Relaxed structures: Ag(111) on WC-ended W2C(110) (ζ-Fe2N structure)

The metal film is strained to fit the substrate, and the learned potential PET-MAD placed it. DFT then relaxed the substrate's upper half and the film's two nearest planes, with the rest of the film rigid.

The substrate's slab alone (24 C and 48 W atoms), relaxed in r2SCAN+rVV10:
72
Lattice="-7.6788 0 0 0 -10.3903 0 0 0 30.5056" pbc="T T F"
C -6.541 -9.176 5.5
C -2.702 -9.008 5.501
C -6.541 -3.981 5.5
C -2.702 -3.813 5.501
W -0.802 -9.812 5.801
W -4.642 -8.372 5.8
W -0.802 -4.616 5.801
W -4.642 -3.177 5.8
C -4.028 -6.501 6.342
C -0.188 -6.489 6.342
C -4.028 -1.305 6.342
C -0.188 -1.293 6.342
W -2.106 -7.329 6.638
W -5.946 -5.66 6.638
W -2.106 -2.133 6.638
W -5.946 -0.465 6.638
W -3.293 -10.022 7.411
W -7.132 -8.162 7.411
W -3.293 -4.827 7.411
W -7.132 -2.967 7.411
W -4.407 -7.373 8.35
W -0.568 -5.616 8.35
W -4.407 -2.178 8.35
W -0.568 -0.42 8.35
W -5.637 -9.985 9.237
W -1.797 -8.198 9.237
W -5.637 -4.79 9.237
W -1.797 -3.003 9.237
C -7.544 -9.065 9.292
C -3.704 -9.118 9.292
C -7.544 -3.87 9.292
C -3.704 -3.923 9.292
W -6.804 -7.371 10.249
C -4.875 -6.494 10.202
C -1.036 -6.494 10.202
W -2.965 -5.617 10.249
W -6.804 -2.176 10.249
C -4.875 -1.299 10.202
C -1.036 -1.299 10.202
W -2.965 -0.421 10.249
W -0.285 -9.983 11.167
W -4.125 -8.2 11.167
W -0.285 -4.788 11.167
W -4.125 -3.005 11.167
W -1.593 -7.363 12.063
W -5.432 -5.625 12.064
W -1.593 -2.168 12.063
W -5.432 -0.43 12.064
W -2.727 -10.066 13.006
C -4.649 -9.077 12.963
C -0.81 -9.106 12.963
W -6.567 -8.118 13.006
W -2.727 -4.87 13.006
C -4.649 -3.882 12.963
C -0.81 -3.911 12.963
W -6.567 -2.923 13.006
W -3.82 -7.367 13.973
W -7.659 -5.622 13.974
W -3.82 -2.171 13.973
W -7.659 -0.426 13.974
W -5.242 -9.915 14.722
W -1.403 -8.268 14.722
W -5.242 -4.72 14.722
W -1.403 -3.073 14.722
W -6.26 -7.319 15.489
W -2.422 -5.67 15.49
W -6.26 -2.124 15.489
W -2.422 -0.474 15.49
C -0.638 -6.658 15.748
C -4.477 -6.33 15.75
C -0.638 -1.463 15.748
C -4.477 -1.135 15.75

The strained film alone (44 Ag atoms), relaxed in r2SCAN+rVV10:
44
Lattice="-7.6788 0 0 0 -10.3903 0 0 0 30.5056" pbc="T T F"
Ag -0.46 -10.335 18.065
Ag -5.347 -9.391 18.065
Ag -2.555 -8.446 18.065
Ag -7.441 -7.502 18.065
Ag -4.649 -6.557 18.065
Ag -1.857 -5.612 18.065
Ag -6.743 -4.668 18.065
Ag -3.951 -3.723 18.065
Ag -1.159 -2.779 18.065
Ag -6.045 -1.834 18.065
Ag -3.253 -0.89 18.065
Ag -2.118 -10.07 20.404
Ag -7.005 -9.126 20.404
Ag -4.212 -8.181 20.404
Ag -1.42 -7.237 20.404
Ag -6.307 -6.292 20.404
Ag -3.514 -5.348 20.404
Ag -0.722 -4.403 20.404
Ag -5.609 -3.459 20.404
Ag -2.816 -2.514 20.404
Ag -0.024 -1.569 20.404
Ag -4.91 -0.625 20.404
Ag -3.792 -9.795 22.717
Ag -0.999 -8.85 22.717
Ag -5.886 -7.906 22.717
Ag -3.094 -6.961 22.717
Ag -0.301 -6.016 22.717
Ag -5.188 -5.072 22.717
Ag -2.395 -4.127 22.717
Ag -7.282 -3.183 22.717
Ag -4.49 -2.238 22.717
Ag -1.697 -1.294 22.717
Ag -6.584 -0.349 22.717
Ag -5.42 -9.48 25.07
Ag -2.628 -8.535 25.07
Ag -7.515 -7.591 25.07
Ag -4.722 -6.646 25.07
Ag -1.93 -5.702 25.07
Ag -6.816 -4.757 25.07
Ag -4.024 -3.812 25.07
Ag -1.232 -2.868 25.07
Ag -6.118 -1.923 25.07
Ag -3.326 -0.979 25.07
Ag -0.534 -0.034 25.07
